Relaxed structures: AlAs0.125Sb0.875/AlAs0.75Sb0.25 on InP(001)

Each layer is strained to the substrate's lattice, and an alloy is one quasirandom cell.

A superlattice of the two layers (Al48As22Sb26), relaxed in r2SCAN:
96
Lattice="8.3226 0 0 0 8.3226 0 0 0 35.9962" pbc="T T T"
Al 4.164 4.037 0.724
Al 0.007 4.132 0.678
Al 0.12 0.038 0.816
Al 4.039 0.107 0.872
Sb 6.247 0.049 2.318
Sb 2.08 4.125 2.308
Sb 6.251 4.106 2.307
As 2.075 0.061 2.356
Al 6.24 6.239 3.838
Al 2.089 6.344 3.754
Al 2.149 2.003 3.901
Al 6.159 2.076 3.989
As 4.134 2.067 5.417
Sb 0.025 6.254 5.402
Sb 4.141 6.25 5.406
Sb 0.016 2.071 5.465
Al 4.158 0.098 6.923
Al 4.145 4.059 6.909
Al 0.013 4.177 7.024
Al -0.001 8.308 7.04
Sb 2.11 0.008 8.587
Sb 6.209 0.011 8.584
Sb 2.11 4.151 8.588
Sb 6.212 4.153 8.585
Al 2.082 2.08 10.196
Al 6.242 2.069 10.212
Al 2.098 6.241 10.185
Al 6.225 6.256 10.2
Sb 0.013 2.061 11.808
Sb 4.151 2.062 11.808
Sb 0.012 6.263 11.814
Sb 4.15 6.264 11.811
Al 4.073 0 13.448
Al 0.003 4.146 13.398
Al 4.157 4.165 13.371
Al 0.097 0.019 13.474
As 2.104 0.027 14.936
Sb 6.227 0.018 14.977
Sb 2.099 4.149 14.994
Sb 6.222 4.135 14.99
Al 2.086 6.381 16.419
Al 2.188 1.955 16.5
Al 6.243 6.243 16.55
Al 6.111 2.07 16.629
Sb 0.028 2.034 18.018
As 4.11 2.027 18.088
Sb 0.045 6.291 18.089
Sb 4.122 6.278 18.088
Al 4.038 4.053 19.524
Al 0.13 4.126 19.577
Al 8.316 0.043 19.717
Al 4.161 0.09 19.657
As 2.083 0.042 21.047
As 2.09 4.115 21.044
Sb 6.241 4.127 21.023
As 6.238 0.052 21.092
Al 2.02 6.245 22.35
Al 2.076 2.072 22.478
Al 6.336 6.334 22.486
Al 6.247 2.007 22.61
As 0.054 2.069 23.921
As 4.108 2.066 23.921
Sb 4.124 6.249 23.917
As 0.069 6.255 23.876
Al 0.107 4.165 25.286
Al 0.121 8.319 25.3
Al 4.038 0.098 25.398
Al 4.05 4.057 25.382
As 2.054 0.013 26.833
Sb 6.262 0.011 26.82
As 2.055 4.148 26.83
Sb 6.262 4.148 26.818
Al 2.061 2.069 28.227
Al 2.078 6.254 28.211
Al 6.258 2.081 28.423
Al 6.24 6.24 28.402
As 0.059 2.068 29.686
As 4.103 2.069 29.689
As 0.055 6.254 29.683
As 4.102 6.254 29.685
Al 0.111 4.149 31.018
Al 4.044 4.165 31.044
Al 0.035 0.014 31.072
Al 4.127 8.319 31.097
As 6.263 0.017 32.436
As 2.062 0.009 32.487
As 2.059 4.148 32.509
Sb 6.257 4.155 32.506
Al 1.984 6.251 33.84
Al 2.071 2.064 33.893
Al 6.362 6.381 33.93
Al 6.249 1.952 33.98
As 0.033 2.035 35.325
As 4.128 2.021 35.309
Sb 4.14 6.283 35.346
As 0.045 6.29 35.381
